Relaxed structures: Amm2 BaTiO3(010) on I41/amd TaBO4(100)

3 cells of BaTiO3(010) on 2 of TaBO4(100), with [001] along [001]; the film is strained by +4.1% and −3.5% in the plane and −0.5% along its normal. The learned potential PET-MAD placed the film on the substrate, for up to three pairs of terminations. DFT then relaxed up to 6 Å on each side of the interface, with the rest of the substrate held and the rest of the film rigid, and the same atoms of each slab alone.

The interface (24 B, 21 Ba, 159 O, 24 Ta and 21 Ti atoms), relaxed in r2SCAN+rVV10:
249
Lattice="5.4864 0 0 0 12.4062 0 0 0 51.2" pbc="T T F"
O 5.196 0 6.628
O 4.406 3.1 6.627
O 5.196 6.203 6.628
O 4.406 9.304 6.627
O 3.119 1.083 7.579
O 0.998 2.015 7.576
B 5.465 3.099 7.585
O 0.997 4.185 7.574
O 3.12 5.117 7.578
B 4.138 6.201 7.586
O 3.119 7.286 7.579
O 0.998 8.218 7.576
B 5.465 9.302 7.585
O 0.997 10.388 7.574
O 3.12 11.32 7.578
B 4.138 12.405 7.586
Ta 2.833 3.101 7.76
Ta 1.284 6.201 7.761
Ta 2.833 9.304 7.76
Ta 1.284 12.404 7.761
O 5.026 -0.001 8.86
O 4.577 3.1 8.861
O 5.026 6.202 8.86
O 4.577 9.303 8.861
O 2.346 3.103 9.712
O 1.769 6.202 9.713
O 2.346 9.306 9.712
O 1.769 12.405 9.713
B 2.739 -0.001 10.832
Ta 5.477 0 10.828
O 3.693 1.11 10.837
O 0.422 1.991 10.839
B 1.377 3.101 10.833
Ta 4.126 3.101 10.828
O 0.422 4.211 10.838
O 3.693 5.092 10.837
B 2.739 6.202 10.832
Ta 5.477 6.203 10.828
O 3.693 7.313 10.837
O 0.422 8.194 10.839
B 1.377 9.304 10.833
Ta 4.126 9.304 10.828
O 0.422 10.414 10.838
O 3.693 11.295 10.837
O 1.782 0 11.94
O 2.333 3.102 11.94
O 1.782 6.203 11.94
O 2.333 9.305 11.94
O 5.076 0 12.82
O 4.526 3.102 12.82
O 5.076 6.203 12.82
O 4.526 9.305 12.82
Ta 1.372 0 13.931
B 4.115 0 13.931
O 3.154 1.111 13.931
O 0.961 1.991 13.931
B 0 3.102 13.931
Ta 2.743 3.102 13.931
O 0.961 4.212 13.931
O 3.154 5.093 13.931
Ta 1.372 6.203 13.931
B 4.115 6.203 13.931
O 3.154 7.314 13.931
O 0.961 8.194 13.931
B 0 9.305 13.931
Ta 2.743 9.305 13.931
O 0.961 10.415 13.931
O 3.154 11.296 13.931
O 5.076 0 15.041
O 4.526 3.102 15.041
O 5.076 6.203 15.041
O 4.526 9.305 15.041
O 1.782 0 15.922
O 2.333 3.102 15.922
O 1.782 6.203 15.922
O 2.333 9.305 15.922
Ta 0 0 17.033
B 2.743 0 17.033
O 3.704 1.111 17.033
O 0.411 1.991 17.033
B 1.372 3.102 17.033
Ta 4.115 3.102 17.033
O 0.411 4.212 17.033
O 3.704 5.093 17.033
Ta 0 6.203 17.033
B 2.743 6.203 17.033
O 3.704 7.314 17.033
O 0.411 8.194 17.033
B 1.372 9.305 17.033
Ta 4.115 9.305 17.033
O 0.411 10.415 17.033
O 3.704 11.296 17.033
O 1.782 0 18.143
O 2.333 3.102 18.143
O 1.782 6.203 18.143
O 2.333 9.305 18.143
O 5.076 0 19.024
O 4.526 3.102 19.024
O 5.076 6.203 19.024
O 4.526 9.305 19.024
Ta 1.373 6.193 20.15
O 3.158 7.309 20.138
O 0.957 8.192 20.088
B 0.029 9.305 20.07
Ta 2.734 9.303 20.083
O 0.956 10.42 20.091
O 3.157 11.301 20.141
Ta 1.376 0.01 20.151
B 4.126 0 20.151
O 3.161 1.112 20.156
O 0.966 1.996 20.159
Ta 2.748 3.103 20.167
B 5.479 3.101 20.16
O 0.965 4.204 20.16
O 3.163 5.089 20.157
B 4.128 6.203 20.153
O 4.528 9.306 21.169
O 5.095 0.01 21.261
O 4.523 3.099 21.281
O 5.098 6.195 21.258
O 2.306 9.303 22.011
O 1.795 6.178 22.147
O 1.784 0.034 22.165
O 2.356 3.095 22.226
Ta 4.126 9.304 23.028
O 3.727 7.338 23.08
O 3.71 11.276 23.075
O 0.421 8.238 23.202
B 1.438 9.306 23.2
O 0.419 10.38 23.195
O 0.404 1.972 23.303
Ta 4.107 3.111 23.329
O 0.413 4.226 23.288
Ta 0.053 6.239 23.308
B 2.736 6.278 23.27
B 2.722 12.335 23.29
Ta 0.031 12.367 23.295
B 1.384 3.1 23.354
O 3.721 5.131 23.42
O 3.713 1.07 23.45
O 2.476 9.307 24.212
O 1.825 6.37 24.395
O 1.8 12.244 24.425
O 2.238 3.108 24.52
O 4.952 6.805 25.17
O 4.898 11.726 25.177
O 4.682 3.114 25.264
Ba 3.273 1.171 26.264
Ba 3.272 5.172 26.268
O 0.594 9.117 26.468
Ba 3.356 9.396 26.524
Ti 0.476 3.244 26.62
Ti 0.523 7.313 26.576
Ti 0.536 11.723 26.588
O 0.635 1.111 26.714
O 0.65 5.018 26.679
O 2.073 7.206 27.809
O 2.093 11.358 27.779
O 2.061 3.085 27.878
O 4.753 7.219 27.922
O 4.798 11.402 27.921
O 4.754 3.112 28.002
O 3.333 0.958 29.306
Ti 3.279 3.299 29.295
O 3.326 5.124 29.324
Ba 0.573 5.255 29.332
Ti 3.292 7.376 29.3
O 3.34 9.215 29.295
Ba 0.588 9.395 29.282
Ti 3.299 11.571 29.302
Ba 0.579 1.161 29.369
O 1.966 3.106 30.709
O 1.96 7.246 30.681
O 4.713 7.24 30.724
O 1.961 11.376 30.668
O 4.712 11.371 30.717
O 4.707 3.102 30.751
O 0.582 0.966 32.127
Ba 3.316 1.13 32.118
Ti 0.551 3.279 32.117
O 0.582 5.102 32.127
Ba 3.316 5.265 32.118
Ti 0.551 7.415 32.117
O 0.582 9.237 32.127
Ba 3.316 9.401 32.118
Ti 0.551 11.55 32.117
O 1.976 3.094 33.533
O 4.719 3.094 33.542
O 1.976 7.23 33.533
O 4.719 7.229 33.542
O 1.976 11.365 33.533
O 4.719 11.365 33.542
O 3.325 0.966 34.946
Ba 0.573 1.13 34.938
Ti 3.294 3.279 34.937
O 3.325 5.102 34.946
Ba 0.573 5.265 34.938
Ti 3.294 7.415 34.937
O 3.325 9.237 34.946
Ba 0.573 9.401 34.938
Ti 3.294 11.55 34.937
O 1.976 3.094 36.361
O 4.719 3.094 36.352
O 1.976 7.229 36.361
O 4.719 7.23 36.352
O 1.976 11.365 36.361
O 4.719 11.365 36.352
O 0.582 0.966 37.766
Ba 3.316 1.13 37.757
Ti 0.551 3.279 37.756
O 0.582 5.102 37.766
Ba 3.316 5.265 37.757
Ti 0.551 7.415 37.756
O 0.582 9.237 37.766
Ba 3.316 9.401 37.757
Ti 0.551 11.55 37.756
O 1.976 3.094 39.172
O 4.719 3.094 39.181
O 1.976 7.23 39.172
O 4.719 7.229 39.181
O 1.976 11.365 39.172
O 4.719 11.365 39.181
O 3.327 0.96 40.6
Ba 0.582 1.128 40.551
Ti 3.268 3.275 40.594
O 3.327 5.096 40.6
Ba 0.582 5.263 40.551
Ti 3.268 7.41 40.594
O 3.327 9.231 40.6
Ba 0.582 9.399 40.551
Ti 3.268 11.545 40.594
O 4.792 3.116 41.87
O 4.792 7.251 41.87
O 4.792 11.387 41.87
O 2.126 3.062 42.099
O 2.126 7.198 42.099
O 2.126 11.333 42.099
Ti 0.43 3.248 43.273
Ti 0.43 7.384 43.273
Ti 0.43 11.519 43.273
O 0.709 0.976 43.352
O 0.709 5.111 43.352
O 0.709 9.247 43.352
Ba 3.39 1.104 43.593
Ba 3.39 5.239 43.593
Ba 3.39 9.375 43.593
O 4.737 3.096 44.564
O 4.737 7.231 44.564
O 4.737 11.367 44.564

The strained slab of Amm2 BaTiO3(010) alone (21 Ba, 63 O and 21 Ti atoms), relaxed in r2SCAN+rVV10:
105
Lattice="5.4864 0 0 0 12.4062 0 0 0 33.6" pbc="T T F"
O 4.737 3.105 7.193
O 4.738 7.24 7.193
O 4.737 11.375 7.193
Ba 3.399 1.103 8.152
Ba 3.399 5.239 8.152
Ba 3.399 9.374 8.154
O 0.713 0.983 8.401
O 0.713 5.119 8.402
O 0.713 9.255 8.402
Ti 0.443 3.248 8.47
Ti 0.443 7.384 8.47
Ti 0.442 11.518 8.47
O 2.152 3.076 9.621
O 2.152 7.211 9.62
O 2.151 11.347 9.622
O 4.819 3.125 9.888
O 4.819 7.261 9.888
O 4.819 11.396 9.888
O 3.342 0.97 11.133
Ti 3.276 3.282 11.142
O 3.342 5.105 11.132
Ti 3.276 7.417 11.142
O 3.342 9.24 11.133
Ti 3.276 11.553 11.142
Ba 0.593 1.128 11.185
Ba 0.593 5.264 11.185
Ba 0.592 9.399 11.186
O 1.954 3.112 12.521
O 1.954 7.248 12.521
O 1.954 11.383 12.521
O 4.702 3.101 12.601
O 4.702 7.236 12.601
O 4.702 11.372 12.601
O 0.574 0.966 13.98
Ba 3.308 1.13 13.972
Ti 0.543 3.279 13.971
O 0.574 5.102 13.98
Ba 3.308 5.265 13.972
Ti 0.543 7.415 13.971
O 0.574 9.237 13.98
Ba 3.308 9.401 13.972
Ti 0.543 11.55 13.971
O 1.968 3.094 15.386
O 4.711 3.094 15.395
O 1.968 7.23 15.386
O 4.711 7.229 15.395
O 1.968 11.365 15.386
O 4.711 11.365 15.395
O 3.317 0.966 16.799
Ba 0.565 1.13 16.791
Ti 3.286 3.279 16.79
O 3.317 5.102 16.799
Ba 0.565 5.265 16.791
Ti 3.286 7.415 16.79
O 3.317 9.237 16.799
Ba 0.565 9.401 16.791
Ti 3.286 11.55 16.79
O 1.968 3.094 18.215
O 4.711 3.094 18.206
O 1.968 7.229 18.215
O 4.711 7.23 18.206
O 1.968 11.365 18.215
O 4.711 11.365 18.206
O 0.574 0.966 19.619
Ba 3.308 1.13 19.61
Ti 0.543 3.279 19.61
O 0.574 5.102 19.619
Ba 3.308 5.265 19.61
Ti 0.543 7.415 19.61
O 0.574 9.237 19.619
Ba 3.308 9.401 19.61
Ti 0.543 11.55 19.61
O 1.968 3.094 21.025
O 4.711 3.094 21.034
O 1.968 7.23 21.025
O 4.711 7.229 21.034
O 1.968 11.365 21.025
O 4.711 11.365 21.034
Ba 0.574 1.128 22.405
Ti 3.26 3.275 22.448
Ba 0.574 5.263 22.405
Ti 3.26 7.41 22.448
Ba 0.574 9.399 22.405
Ti 3.26 11.545 22.448
O 3.319 0.96 22.453
O 3.319 5.096 22.453
O 3.319 9.231 22.453
O 4.784 3.116 23.724
O 4.784 7.251 23.724
O 4.784 11.387 23.724
O 2.118 3.062 23.953
O 2.118 7.198 23.953
O 2.118 11.333 23.953
Ti 0.422 3.248 25.127
Ti 0.422 7.384 25.127
Ti 0.422 11.519 25.127
O 0.701 0.976 25.205
O 0.701 5.111 25.205
O 0.701 9.247 25.205
Ba 3.382 1.104 25.447
Ba 3.382 5.239 25.447
Ba 3.382 9.375 25.447
O 4.729 3.096 26.418
O 4.729 7.231 26.418
O 4.729 11.367 26.418
